Relaxed surfaces of MnBi3Pd12 (Im-3m)

Miller indices refer to the conventional cell with roughly a = 8.1 Å. A slab's termination, or an adsorbate's site, needn't be the most stable one. Unless it was free, the lattice is the bulk crystal's, which may come from another functional.

A (110) slab (6 Bi, 2 Mn and 24 Pd atoms), relaxed in r2SCAN:
32
Lattice="7.0159 0 0 -2.3386 6.6147 0 0 0 25.9169" pbc="T T F"
Bi 4.525 1.762 7.418
Pd 2.243 3.375 7.632
Pd -0.082 2.442 8.692
Pd 2.348 5.878 8.692
Pd 2.354 0.88 8.819
Pd 4.632 4.102 8.819
Pd 0.094 4.895 9.959
Bi -2.296 6.585 9.955
Pd 4.662 1.665 10.236
Mn 2.35 3.299 10.191
Pd 0.09 2.474 11.487
Pd 2.374 5.705 11.487
Pd 2.361 0.839 11.558
Pd 4.673 4.109 11.558
Bi 0.055 4.922 12.83
Pd -2.319 6.601 12.925
Pd 2.358 3.294 12.992
Bi 4.732 1.615 13.087
Pd 2.334 0.801 14.359
Pd 0.035 2.398 14.43
Pd 4.7 4.147 14.359
Pd 2.428 5.782 14.43
Pd -0.016 4.972 15.681
Mn -2.327 6.606 15.726
Pd 4.771 1.587 15.958
Bi 2.381 3.277 15.961
Pd 2.294 0.795 17.099
Pd 4.692 4.187 17.099
Pd 0.009 2.57 17.224
Pd 2.257 5.749 17.224
Pd 6.921 0.067 18.285
Bi -0.152 5.069 18.499

A (110) slab (6 Bi, 2 Mn and 24 Pd atoms, net moment 0.1 μB), relaxed in r2SCAN with the first 16 atoms held:
32
Lattice="7.0159 0 0 -2.3386 6.6147 0 0 0 24.5148" pbc="T T F"
Bi 0 0 10.154
Pd 4.628 1.688 10.154
Mn 2.339 3.307 10.154
Pd 0.049 4.926 10.154
Pd 2.339 0.879 11.556
Pd 0.049 2.498 11.556
Pd 4.628 4.117 11.556
Pd 2.339 5.736 11.556
Bi 4.677 1.654 13.018
Pd 2.339 3.307 12.958
Bi 0 4.961 13.018
Pd 0 0 13.078
Pd 2.29 0.81 14.481
Pd 0 2.429 14.481
Pd 4.677 4.186 14.481
Pd 2.388 5.805 14.481
Pd 0 0 7.394
Bi 4.69 1.645 7.365
Bi -0.013 4.97 7.365
Pd 2.339 3.307 7.487
Pd 2.351 0.859 8.716
Pd 0.026 2.503 8.716
Pd 4.651 4.111 8.716
Pd 2.326 5.756 8.716
Mn 0 0 15.923
Pd 4.652 1.672 15.862
Pd 0.026 4.943 15.862
Bi 2.339 3.307 16.124
Pd 2.276 0.725 17.166
Pd -0.076 2.388 17.166
Pd 4.753 4.227 17.166
Pd 2.401 5.89 17.166

A (211) slab (12 Bi, 4 Mn and 48 Pd atoms), relaxed in r2SCAN with the first 24 atoms held:
64
Lattice="7.0159 0 0 0 11.4569 0 0 0 26.8798" pbc="T T F"
Pd 2.388 0 11.347
Bi 2.339 2.864 11.381
Pd 2.29 5.728 11.416
Bi 2.339 8.593 11.381
Pd 4.677 1.402 12.156
Pd 4.726 4.326 12.226
Pd 4.726 7.131 12.226
Pd 4.677 10.055 12.156
Bi 0 0 13.035
Pd 0 2.924 13.035
Mn 0 5.728 13.035
Pd 0 8.533 13.035
Pd 2.29 4.326 13.845
Pd 2.29 7.131 13.845
Pd 2.339 1.402 13.914
Pd 2.339 10.055 13.914
Pd 4.628 0 14.723
Bi 4.677 2.864 14.689
Pd 4.726 5.728 14.654
Bi 4.677 8.593 14.689
Pd 0.049 1.402 15.533
Pd 0 4.326 15.464
Pd 0 7.131 15.464
Pd 0.049 10.055 15.533
Pd 4.758 4.262 7.418
Pd 4.758 7.195 7.418
Pd 4.718 1.388 7.487
Pd 4.718 10.069 7.487
Bi 0.029 2.836 8.035
Bi 0.029 8.621 8.035
Pd 0.076 5.728 8.111
Pd 0.023 0 8.175
Pd 2.364 1.397 8.89
Pd 2.338 4.292 8.856
Pd 2.338 7.165 8.856
Pd 2.364 10.06 8.89
Mn 4.669 0 9.739
Bi 4.647 5.728 9.698
Pd 4.658 2.8 9.794
Pd 4.658 8.657 9.794
Pd 6.997 1.422 10.536
Pd 6.997 10.035 10.536
Pd 0.008 4.308 10.572
Pd 0.008 7.149 10.572
Mn 2.321 0 16.338
Pd 2.317 2.808 16.313
Pd 2.317 8.649 16.313
Bi 2.307 5.728 16.356
Pd 4.635 1.397 17.107
Pd 4.686 4.324 17.142
Pd 4.686 7.133 17.142
Pd 4.635 10.06 17.107
Pd 6.987 0 17.993
Pd 6.903 5.728 18.087
Bi 0.029 2.897 18.155
Bi 0.029 8.56 18.155
Pd 2.307 1.4 18.683
Pd 2.307 10.057 18.683
Pd 2.343 4.34 18.764
Pd 2.343 7.117 18.764
Pd 4.581 2.899 19.432
Mn 4.55 5.728 19.42
Pd 4.581 8.558 19.432
Bi 4.548 0 19.559

A (321) slab (18 Bi, 6 Mn and 72 Pd atoms), relaxed in r2SCAN with the first 40 atoms held:
96
Lattice="7.0159 0 0 -2.3386 17.5007 0 0 0 27.9582" pbc="T T F"
Pd 0.049 0.026 11.538
Bi 4.677 4.375 11.56
Pd 2.29 8.724 11.583
Bi 0 13.126 11.56
Pd 4.628 1.556 12.068
Pd 2.29 5.97 12.113
Pd 0 10.254 12.113
Pd 4.677 14.668 12.158
Pd 2.339 3.086 12.598
Mn 0 7.5 12.643
Bi 2.339 16.251 12.643
Pd 4.677 11.915 12.688
Pd 2.339 0.332 13.127
Pd 0 4.747 13.173
Pd 4.726 9.03 13.173
Pd 2.388 13.445 13.218
Bi 0 1.875 13.725
Pd 4.726 6.276 13.703
Bi 2.339 10.625 13.725
Pd -0.049 14.974 13.748
Pd 2.29 7.806 14.233
Pd 4.677 3.418 14.323
Pd -0.049 12.221 14.278
Pd 4.677 16.504 14.278
Bi 2.339 5 14.808
Pd 0 9.336 14.763
Mn 4.677 13.751 14.808
Pd 4.677 0.664 14.853
Pd 0 6.582 15.293
Pd 4.677 10.997 15.338
Pd 2.388 15.28 15.338
Pd 2.388 2.194 15.383
Pd -0.049 3.724 15.913
Bi 4.677 8.125 15.891
Pd 2.388 12.527 15.868
Bi 0 16.876 15.891
Pd -0.049 0.97 16.443
Pd 4.677 5.254 16.443
Pd -0.049 14.057 16.398
Pd 2.339 9.668 16.489
Bi 4.481 0.552 7.37
Pd 4.448 13.629 7.428
Pd 2.233 15.3 7.899
Pd 2.246 2.102 8.015
Pd 4.504 10.973 7.952
Bi -0.041 3.707 8.375
Pd 4.643 8.157 8.444
Mn 2.296 12.479 8.428
Pd -0.078 16.871 8.464
Pd 0.01 14.004 8.839
Pd -0.092 0.901 8.856
Pd 4.717 5.333 8.921
Pd 2.247 9.746 8.916
Bi 4.651 15.586 9.271
Pd 4.611 2.504 9.383
Bi 2.373 6.937 9.359
Pd 0.012 11.272 9.358
Pd 2.319 4.069 9.926
Pd 0.009 8.406 9.989
Pd 4.651 12.824 9.997
Pd 2.254 17.23 10.006
Mn 2.308 1.242 10.509
Pd 0.036 5.666 10.481
Bi 4.704 9.982 10.455
Pd 2.327 14.345 10.469
Pd 0.042 2.782 10.988
Pd 2.32 11.578 11.001
Pd 4.735 7.168 11.086
Pd -0.032 15.972 11.052
Pd 2.339 6.893 16.949
Pd 4.675 15.609 16.911
Mn 4.649 2.522 16.973
Bi 0.036 11.253 16.966
Pd 2.347 4 17.533
Pd 0.063 8.412 17.478
Pd 4.664 12.827 17.452
Pd 2.343 17.175 17.497
Pd 4.645 9.987 17.993
Pd 2.329 1.252 18.055
Bi 2.31 14.401 18.172
Bi 0.006 5.55 18.252
Pd -0.014 2.799 18.507
Pd 4.709 7.169 18.57
Pd 0.006 15.955 18.571
Pd 2.422 11.516 18.676
Pd 4.625 4.343 19.01
Bi 7.005 0.042 19.133
Mn 2.411 8.728 19.118
Pd 0.027 13.12 19.089
Pd 4.685 1.605 19.393
Pd 2.426 6.059 19.512
Pd 4.771 14.665 19.497
Pd 0.096 10.327 19.556
Pd 0.133 7.645 20.05
Bi 4.798 11.814 20.151
Pd 4.772 9.074 20.49

A (100) slab (18 Bi, 6 Mn and 72 Pd atoms), relaxed in r2SCAN with the first 32 atoms held:
96
Lattice="11.4569 0 0 0 11.4569 0 0 0 24.629" pbc="T T F"
Pd 4.326 1.402 11.281
Pd 7.131 1.402 11.281
Pd 1.402 4.326 11.281
Pd 10.055 4.326 11.281
Pd 1.402 7.131 11.281
Pd 10.055 7.131 11.281
Pd 4.326 10.055 11.281
Pd 7.131 10.055 11.281
Pd 1.402 1.402 11.366
Pd 10.055 1.402 11.366
Pd 4.326 4.326 11.366
Pd 7.131 4.326 11.366
Pd 4.326 7.131 11.366
Pd 7.131 7.131 11.366
Pd 1.402 10.055 11.366
Pd 10.055 10.055 11.366
Mn 0 0 13.348
Pd 2.804 0 13.348
Bi 5.728 0 13.348
Pd 8.653 0 13.348
Pd 0 2.804 13.348
Bi 2.864 2.864 13.348
Pd 5.728 2.924 13.348
Bi 8.593 2.864 13.348
Bi 0 5.728 13.348
Pd 2.924 5.728 13.348
Mn 5.728 5.728 13.348
Pd 8.533 5.728 13.348
Pd 5.728 8.533 13.348
Bi 2.864 8.593 13.348
Bi 8.593 8.593 13.348
Pd 0 8.653 13.348
Pd 1.439 1.439 7.337
Pd 10.018 1.439 7.337
Pd 4.29 4.289 7.337
Pd 7.167 4.289 7.337
Pd 4.29 7.168 7.337
Pd 7.167 7.168 7.337
Pd 1.439 10.018 7.337
Pd 10.018 10.018 7.337
Pd 4.349 1.379 7.387
Pd 7.108 1.379 7.387
Pd 1.379 4.349 7.387
Pd 10.078 4.349 7.387
Pd 1.379 7.108 7.387
Pd 10.078 7.108 7.387
Pd 4.349 10.077 7.387
Pd 7.108 10.077 7.387
Bi 0 0 9.209
Bi 2.864 2.864 9.206
Bi 8.593 2.864 9.206
Bi 5.728 5.728 9.209
Bi 2.864 8.593 9.206
Bi 8.593 8.593 9.206
Pd 2.916 0 9.341
Mn 5.728 0 9.266
Pd 8.541 0 9.341
Pd 5.728 2.813 9.341
Pd 0 2.916 9.341
Mn 0 5.728 9.266
Pd 2.812 5.728 9.341
Pd 8.645 5.728 9.341
Pd 0 8.541 9.341
Pd 5.728 8.644 9.341
Pd 1.407 1.407 15.365
Pd 4.303 1.425 15.402
Pd 7.154 1.425 15.402
Pd 10.05 1.407 15.365
Pd 1.425 4.303 15.402
Pd 4.321 4.321 15.365
Pd 7.136 4.321 15.365
Pd 10.032 4.303 15.402
Pd 4.321 7.136 15.365
Pd 7.136 7.136 15.365
Pd 1.425 7.154 15.402
Pd 10.032 7.154 15.402
Pd 1.407 10.05 15.365
Pd 4.303 10.031 15.402
Pd 7.154 10.031 15.402
Pd 10.05 10.05 15.365
Mn 5.728 0 17.234
Mn 0 5.728 17.234
Pd 2.94 0 17.31
Pd 8.517 0 17.31
Pd 5.728 2.789 17.31
Pd 0 2.94 17.31
Pd 2.788 5.728 17.31
Pd 8.669 5.728 17.31
Pd 0 8.517 17.31
Pd 5.728 8.668 17.31
Bi 0 0 17.409
Bi 5.728 5.728 17.409
Bi 2.864 2.864 17.512
Bi 8.593 2.864 17.512
Bi 2.864 8.593 17.512
Bi 8.593 8.593 17.512
